Relaxed surfaces of Mg5As4S2Cs6 (Ibam)

Miller indices refer to the conventional cell with roughly a = 16.1 Å, b = 20.0 Å, c = 6.5 Å. A slab's termination, or an adsorbate's site, needn't be the most stable one. Unless it was free, the lattice is the bulk crystal's, which may come from another functional.

A (100) slab (16 As, 24 Cs, 20 Mg and 8 S atoms), relaxed in r2SCAN+rVV10:
68
Lattice="6.4129 0 0 0 19.93 0 0 0 30.5189" pbc="T T F"
Cs 0 1.616 7.926
Cs 3.206 18.314 7.926
Cs 3.206 4.914 7.958
Cs 0 15.016 7.958
Cs 0 8.769 9.106
Cs 3.206 11.161 9.106
As 3.206 1.608 9.606
As 0 4.833 9.63
As 3.206 15.097 9.63
As 0 18.322 9.606
S 3.206 7.765 9.917
S 0 12.165 9.917
Mg 1.603 0 11.094
Mg 4.81 0 11.094
Mg 1.603 3.182 11.091
Mg 4.809 3.182 11.091
Mg 1.603 16.748 11.091
Mg 4.81 16.748 11.091
Mg 1.599 6.31 11.156
Mg 4.814 6.31 11.156
Mg 1.608 13.62 11.156
Mg 4.805 13.62 11.156
S 0 7.734 12.475
S 3.206 12.196 12.475
As 0 1.583 12.57
As 3.206 4.783 12.591
As 0 15.147 12.591
As 3.206 18.347 12.57
Cs 3.206 8.728 13.291
Cs 0 11.202 13.291
Cs 0 4.715 14.241
Cs 3.206 15.215 14.241
Cs 3.206 1.634 14.299
Cs 0 18.296 14.299
Cs 0 8.331 16.22
Cs 3.206 11.599 16.22
Cs 3.206 5.25 16.278
Cs 0 14.68 16.278
Cs 0 1.237 17.228
Cs 3.206 18.693 17.228
As 0 5.182 17.928
As 3.206 8.382 17.949
As 0 11.548 17.949
As 3.206 14.748 17.928
S 3.206 2.231 18.043
S 0 17.699 18.043
Mg 1.608 3.655 19.363
Mg 4.805 3.655 19.363
Mg 1.603 6.783 19.428
Mg 4.81 6.783 19.428
Mg 1.603 9.965 19.425
Mg 4.81 9.965 19.425
Mg 1.603 13.147 19.428
Mg 4.809 13.147 19.428
Mg 1.599 16.275 19.363
Mg 4.814 16.275 19.363
S 0 2.2 20.602
S 3.206 17.73 20.602
As 3.206 5.132 20.889
As 0 8.357 20.913
As 3.206 11.573 20.913
As 0 14.798 20.889
Cs 3.206 1.196 21.413
Cs 0 18.734 21.413
Cs 0 5.051 22.561
Cs 3.206 8.349 22.593
Cs 0 11.581 22.593
Cs 3.206 14.879 22.561

A (310) slab (16 As, 24 Cs, 20 Mg and 8 S atoms), relaxed in r2SCAN+rVV10 with the first 32 atoms held:
68
Lattice="6.4129 0 0 3.2064 30.9329 0 0 0 29.9872" pbc="T T F"
As 6.413 10.189 12.577
Cs 6.413 24.142 12.671
Mg 4.81 18.228 13.244
Mg 8.016 18.228 13.244
S 3.206 22.991 13.202
Cs 3.206 26.543 13.309
As 3.206 13.28 13.457
Cs 6.413 30.637 13.45
Cs 6.413 2.706 14.136
Cs 3.206 9.841 14.107
Mg 4.81 21.269 14.053
Mg 8.016 21.269 14.053
As 6.413 16.32 14.265
S 6.413 27.278 14.341
Cs 3.206 5.901 14.985
Cs 6.413 12.787 15.002
As 3.206 19.441 15.036
As 3.206 30.18 14.951
S 6.413 22.342 15.646
As 3.206 2.367 15.722
Cs 6.413 8.846 15.88
Cs 3.206 15.981 15.851
Mg 4.81 28.351 15.935
Mg 8.016 28.351 15.935
As 6.413 5.407 16.53
Cs 6.413 18.983 16.537
Mg 1.603 0.46 16.743
Mg 4.81 0.46 16.743
Cs 3.206 23.077 16.678
S 3.206 26.629 16.785
Cs 6.413 25.478 17.316
As 3.206 8.499 17.41
Cs 6.413 11.273 8.061
Cs 3.206 7.229 8.182
Cs 3.206 14.471 8.908
S 6.413 7.999 9.2
As 3.206 10.938 9.703
Cs 6.413 17.568 9.765
As 6.413 14.026 10.549
Cs 3.206 20.707 10.628
Mg 1.601 9.1 10.759
Mg 4.812 9.1 10.759
As 3.206 17.099 11.396
S 3.206 7.377 11.62
Mg 1.606 12.127 11.558
Mg 4.807 12.127 11.558
As 6.413 20.183 12.231
Cs 6.413 6.282 12.258
Mg 1.602 15.178 12.405
Mg 4.811 15.178 12.405
Mg 1.605 3.509 17.582
Mg 4.808 3.509 17.582
Cs 3.206 12.405 17.729
As 6.413 29.437 17.756
Mg 1.6 6.56 18.429
Mg 4.813 6.56 18.429
S 6.413 11.311 18.367
As 6.413 1.588 18.591
Mg 1.606 9.588 19.228
Mg 4.807 9.588 19.228
As 3.206 4.661 19.439
Cs 3.206 28.913 19.359
Cs 3.206 1.12 20.222
As 6.413 7.75 20.285
S 3.206 10.689 20.787
Cs 6.413 4.216 21.08
Cs 6.413 11.458 21.805
Cs 3.206 7.414 21.927

A (110) slab (8 As, 12 Cs, 10 Mg and 4 S atoms), relaxed in r2SCAN+rVV10:
34
Lattice="6.4129 0 0 3.2064 12.7449 0 0 0 30.4976" pbc="T T F"
Cs 3.206 0.173 8.079
S 6.413 0.451 9.325
Cs 6.413 3.915 9.658
As 3.206 2.918 11.008
Mg 1.605 0.813 11.197
Mg 4.808 0.813 11.197
S 6.413 11.625 11.276
Cs 3.206 10.389 11.428
Cs 3.206 6.386 11.771
As 6.413 5.379 13.077
Mg 1.598 3.227 13.201
Mg 4.815 3.227 13.201
As 6.413 1.047 13.289
Cs 6.413 8.927 13.769
Cs 3.206 0.073 14.565
As 3.206 7.835 15.134
Mg 1.598 5.676 15.249
Mg 4.815 5.676 15.249
As 3.206 3.516 15.363
Cs 3.206 11.279 15.932
Cs 6.413 2.424 16.728
As 6.413 10.304 17.208
Mg 4.815 8.125 17.297
Mg 8.011 8.125 17.297
As 6.413 5.973 17.42
Cs 3.206 4.966 18.727
Cs 3.206 0.963 19.07
S 3.206 12.472 19.222
Mg 4.808 10.539 19.301
Mg 8.018 10.539 19.301
As 3.206 8.434 19.49
Cs 6.413 7.437 20.839
S 6.413 10.901 21.173
Cs 3.206 11.179 22.419

A (100) slab (24 As, 36 Cs, 30 Mg and 12 S atoms), relaxed in r2SCAN+rVV10 with the first 42 atoms held:
102
Lattice="6.4129 0 0 0 19.93 0 0 0 38.4644" pbc="T T F"
Cs 0 4.73 14.275
Cs 3.206 15.2 14.275
Cs 3.206 1.653 14.383
Cs 0 18.277 14.383
Cs 0 8.312 16.136
Cs 3.206 11.618 16.136
Cs 3.206 5.235 16.244
Cs 0 14.695 16.244
Cs 0 1.242 17.159
Cs 3.206 18.688 17.159
As 0 5.178 17.812
As 3.206 8.392 17.756
As 0 11.538 17.756
As 3.206 14.752 17.812
S 3.206 2.218 17.968
S 0 17.712 17.968
Mg 1.603 3.664 19.232
Mg 4.81 3.664 19.232
Mg 1.603 6.811 19.232
Mg 4.81 6.811 19.232
Mg 1.603 9.965 19.232
Mg 4.81 9.965 19.232
Mg 1.603 13.119 19.232
Mg 4.81 13.119 19.232
Mg 1.603 16.266 19.232
Mg 4.81 16.266 19.232
S 0 2.218 20.496
S 3.206 17.712 20.496
As 3.206 5.178 20.652
As 0 8.392 20.709
As 3.206 11.538 20.709
As 0 14.752 20.652
Cs 3.206 1.242 21.305
Cs 0 18.688 21.305
Cs 0 5.235 22.221
Cs 3.206 14.695 22.221
Cs 3.206 8.312 22.329
Cs 0 11.618 22.329
Cs 0 1.653 24.081
Cs 3.206 18.277 24.081
Cs 3.206 4.73 24.189
Cs 0 15.2 24.189
Cs 0 1.603 7.982
Cs 3.206 4.882 7.989
Cs 0 15.048 7.989
Cs 3.206 18.327 7.982
Cs 0 8.766 9.112
Cs 3.206 11.164 9.112
As 3.206 1.597 9.669
As 0 4.808 9.664
As 3.206 15.122 9.664
As 0 18.333 9.669
S 3.206 7.754 9.917
S 0 12.176 9.917
Mg 1.602 3.175 11.144
Mg 4.811 3.175 11.144
Mg 1.604 16.755 11.144
Mg 4.809 16.755 11.144
Mg 1.603 0 11.168
Mg 4.81 0 11.168
Mg 1.599 6.305 11.167
Mg 4.814 6.305 11.167
Mg 1.607 13.625 11.167
Mg 4.806 13.625 11.167
S 0 7.736 12.478
S 3.206 12.194 12.478
As 0 1.584 12.643
As 3.206 4.792 12.616
As 0 15.138 12.616
As 3.206 18.346 12.643
Cs 3.206 8.729 13.291
Cs 0 11.201 13.291
Cs 0 8.729 25.173
Cs 3.206 11.201 25.173
As 3.206 1.584 25.822
As 0 4.792 25.848
As 3.206 15.138 25.848
As 0 18.346 25.822
S 3.206 7.736 25.987
S 0 12.194 25.987
Mg 1.603 0 27.296
Mg 4.81 0 27.296
Mg 1.604 3.175 27.32
Mg 4.809 3.175 27.32
Mg 1.607 6.305 27.297
Mg 4.806 6.305 27.297
Mg 1.599 13.625 27.297
Mg 4.814 13.625 27.297
Mg 1.602 16.755 27.32
Mg 4.811 16.755 27.32
S 0 7.754 28.547
S 3.206 12.176 28.547
As 0 1.597 28.795
As 3.206 4.808 28.8
As 0 15.122 28.8
As 3.206 18.333 28.795
Cs 3.206 8.766 29.352
Cs 0 11.164 29.352
Cs 3.206 1.603 30.483
Cs 0 4.882 30.475
Cs 3.206 15.048 30.475
Cs 0 18.327 30.483
